Relaxed point defects in YGaO3 (P63cm)

Each is one defect in a periodic cell, named by the atoms that it adds and removes. Nearby atoms may have rearranged, and its site needn't be the most stable one. Unless it was free, the lattice is the bulk crystal's, which may come from another functional.

One O vacancy (Ga18O53Y18), relaxed in r2SCAN:
89
Lattice="-9.0784 -5.2414 0 9.0784 -5.2414 0 0 0 11.6228" pbc="T T T"
Y -3.028 -5.235 0.003
Y 3.026 -5.234 0.005
Y 0.004 -10.478 0.052
Y -0.022 -6.988 0.166
Y -6.051 -6.988 0.422
Y -3.009 -1.751 0.41
Y -6.044 -3.498 0.499
Y 6.034 -3.503 0.499
Y 0.013 -3.492 0.574
O -3.972 -6.84 1.291
O -1.112 -5.308 1.321
O 4.892 -5.291 1.278
O -7.178 -5.235 1.302
O -3.916 -3.612 1.268
O 2.167 -3.644 1.301
O -0.97 -1.586 1.259
O -0.9 -8.76 1.362
O 1.9 -6.861 1.391
O -5.936 -3.469 2.949
O 0.11 -3.33 2.932
O 5.901 -3.497 2.958
O -2.999 -1.75 2.975
O 3.013 -1.748 2.98
Ga -1.292 -8.229 3.169
Ga -4.143 -6.991 3.185
Ga 2.353 -6.989 3.174
Ga -1.289 -5.732 3.161
Ga -7.086 -5.307 3.189
Ga 5.106 -5.273 3.188
Ga -3.978 -3.463 3.177
Ga 1.984 -3.433 3.175
Ga -0.937 -1.755 3.181
O 3.142 -5.267 3.431
O -3.179 -5.24 3.427
O 0.129 -0.2 3.457
O 1.862 -7.121 4.945
O -1.087 -8.631 5.006
O -0.878 -5.258 4.973
O -4.11 -7.133 5.068
O 5.227 -5.253 5.081
O -6.84 -5.215 5.056
O 1.979 -3.381 5.05
O -4.108 -3.328 5.071
O -1.126 -1.899 5.082
Y 0.005 -0.012 5.737
Y -3.048 -5.226 5.804
Y 3.041 -5.237 5.803
Y -0.008 -3.499 6.209
Y -6.051 -6.987 6.293
Y -0.02 -6.99 6.264
Y -6.05 -3.497 6.274
Y 6.053 -3.509 6.279
Y -3.013 -1.746 6.308
O 0.917 -8.85 7.09
O -2.085 -6.846 7.096
O 3.935 -6.846 7.112
O 1.154 -5.273 7.086
O -4.887 -5.235 7.117
O 7.245 -5.234 7.122
O -2.086 -3.652 7.12
O 3.948 -3.639 7.11
O 0.933 -1.614 7.094
O 0.02 -3.492 8.75
O -6.048 -6.988 8.806
O 6.047 -6.99 8.823
O -6.057 -3.501 8.764
O 6.041 -3.488 8.759
O -0.012 -6.988 8.891
Ga 1.02 -8.765 8.97
Ga -2.056 -6.991 8.97
Ga 4.02 -6.994 8.992
Ga -5.05 -5.234 8.996
Ga 1.015 -5.207 8.969
Ga 7.075 -5.229 8.993
Ga -1.99 -3.502 8.994
Ga 4.039 -3.495 8.989
Ga 1.002 -1.756 8.991
O -3.034 -5.247 9.238
O 3.022 -5.237 9.235
O -9.062 -5.243 9.252
O 1.134 -8.639 10.847
O -2.022 -7.145 10.84
O 0.877 -5.178 10.848
O 4.059 -7.129 10.868
O -5.195 -5.215 10.866
O 6.927 -5.192 10.86
O -1.896 -3.396 10.86
O 4.12 -3.384 10.861
O 1.072 -1.88 10.876
